Relaxed structures from a DFT study of interstitial H in amorphous In-Ga-Zn oxide (In:Ga:Zn = 2:1:1)

They can include metastable forms and reference structures, such as a clean host or a free molecule. Learned potentials proposed many of the starting structures, and made any amorphous part.

A periodic cell (Ga18HIn36O99Zn18, charge -1), relaxed in HSE06:
172
Lattice="13.1901 0 0 0 13.1901 0 0 0 13.1901" pbc="T T T"
O 1.973 1.392 0.038
O 13.027 12.902 0.004
O 6.446 4.071 0.099
In 7.011 2.064 0.188
O 11.022 1.773 0.329
O 4.32 6.582 0.307
O 1.287 10.326 0.347
O 2.838 4.324 0.448
O 10.047 11.429 0.43
Ga 9.31 4.882 0.527
In 5.702 11.562 0.613
O 11.125 4.954 0.678
In 9.809 9.484 0.692
Zn 4.71 4.55 0.816
O 4.71 2.253 0.972
Zn 7.096 7.344 1.003
Ga 1.975 2.919 1.143
O 4.207 10.118 1.071
O 8.665 3.222 1.21
O 0.153 3.307 1.162
O 11.822 8.844 1.158
O 1.999 7.169 1.563
Zn 12.419 1.63 1.657
In 3.835 8.197 1.742
In 0.559 11.853 1.666
O 8.255 5.824 1.837
Zn 9.83 1.848 1.934
O 8.502 8.515 1.96
O 4.457 12.801 2.04
O 7.08 1.08 2.083
O 7.14 11.331 2.132
Ga 5.231 1.232 2.387
In 11.988 4.622 2.546
O 5.816 7.908 2.527
O 9.759 0.089 2.733
In 7.426 4.053 2.717
O 5.476 4.672 2.826
Ga 7.999 12.806 2.837
O 13.155 0.379 2.881
O 2.468 2.514 2.857
Zn 6.954 9.54 2.854
O 12.285 10.967 2.939
O 11.211 2.761 3.026
Ga 12.04 9.153 3.003
O 1.975 11.312 3.021
In 9.108 7.027 3.416
Ga 3.582 12.015 3.451
In 1.692 6.789 3.576
O 0.485 5.057 3.662
O 10.816 5.92 3.701
O 3.079 8.408 3.74
Zn 1.36 1.367 3.965
O 5.181 1.995 4.01
In 3.81 3.614 4.008
In 5.331 6.496 4.006
O 0.007 8.088 3.962
O 10.505 8.607 4.022
In 11.395 12.679 3.953
O 8.273 3.021 4.248
O 3.41 5.625 4.303
O 4.707 10.812 4.28
Zn 10.196 2.781 4.73
O 7.445 6.583 4.744
O 7.462 9.764 4.701
Zn 1.119 11.784 4.712
O 7.594 12.97 4.653
O 2.689 13.17 4.714
H 0.626 9.333 5.093
Zn 9.375 9.752 5.142
Ga 3.757 9.396 5.17
In 6.798 1.939 5.304
In 11.788 7.101 5.259
O 10.38 11.334 5.317
O 10.615 0.979 5.431
O 0.605 2.216 5.497
In 6.304 11.446 5.533
In 0.253 4.192 5.563
O 4.904 7.846 5.59
O 12.811 12.54 5.638
O 0.687 10.122 5.673
O 3.241 2.922 5.926
O 11.433 3.724 5.934
O 5.977 3.874 6.068
In 6.97 8.363 6.245
O 5.316 0.053 6.282
O 0.197 6.102 6.312
In 9.217 12.911 6.271
Zn 12.389 1.194 6.367
Zn 7.382 5.257 6.441
In 3.376 0.858 6.535
O 10.302 6.429 6.587
In 12.04 10.801 6.718
O 11.977 8.612 6.925
O 7.809 1.31 7.013
O 8.865 9.059 6.963
O 5.692 9.962 6.954
Ga 4.454 3.686 7.093
O 8.755 4.086 7.088
Ga 10.481 4.707 7.133
O 7.714 11.773 7.216
In 2.304 10.352 7.307
In 4.264 7.104 7.439
O 6.558 6.74 7.508
Zn 0.435 7.55 7.6
O 2.327 8.06 7.745
Zn 10.235 7.902 7.818
O 10.477 11.93 7.944
O 2.507 12.712 7.889
In 6.382 0.032 8.05
O 3.939 5.158 8.043
O 4.56 2.107 8.07
O 12.726 1.153 8.262
O 0.234 10.877 8.353
In 8.257 2.655 8.544
In 8.782 10.453 8.579
Zn 0.636 12.851 8.722
O 11.218 4.419 8.82
O 9.986 1.621 8.976
In 5.314 10.045 8.987
O 4.642 8.108 9.201
Zn 7.07 7.275 9.343
O 3.108 10.378 9.308
O 10.55 9.319 9.367
Ga 10.134 13.044 9.374
In 11.879 2.524 9.51
O 9.054 6.985 9.476
O 5.448 12.064 9.544
O 0.397 7.899 9.621
O 7.25 9.33 9.614
O 6.721 1.355 9.665
Zn 12.537 9.704 9.676
Ga 5 2.146 9.852
O 8.066 4.152 9.859
In 2.594 8.314 9.936
O 8.618 12.128 9.878
Zn 4.202 5.287 9.986
In 3.259 12.37 10.046
In 9.864 5.135 10.333
O 1.251 12.824 10.583
O 3.8 1.111 10.709
O 5.113 3.738 10.652
O 5.879 6.401 10.695
Ga 10.021 8.081 10.652
O 10.995 0.176 10.994
O 3.105 6.492 10.997
O 11.226 6.725 11.006
Ga 13.033 6.769 11.026
In 7.131 12.849 11.127
O 13.136 2.259 11.225
O 10.684 3.297 11.256
In 6.863 4.739 11.399
Zn 7.377 9.387 11.619
O 12.251 10.049 11.626
O 0.46 5.198 11.733
O 3.536 8.943 11.767
Ga 0.765 0.773 11.911
Ga 10.147 1.624 11.943
Ga 4.812 7.457 11.911
O 8.381 1.256 12.03
O 8.736 5.479 12.132
O 9.189 8.783 12.069
O 6.849 11.104 12.186
O 3.592 11.966 12.224
O 0.748 7.744 12.302
In 11.471 11.851 12.315
In 12.365 3.766 12.531
O 5.933 0.341 12.735
O 6.333 8.202 12.704
In 3.903 0.85 12.765
Ga 3.026 10.347 12.847
In 2.128 6.136 12.91
Ga 13.134 9.166 13.024
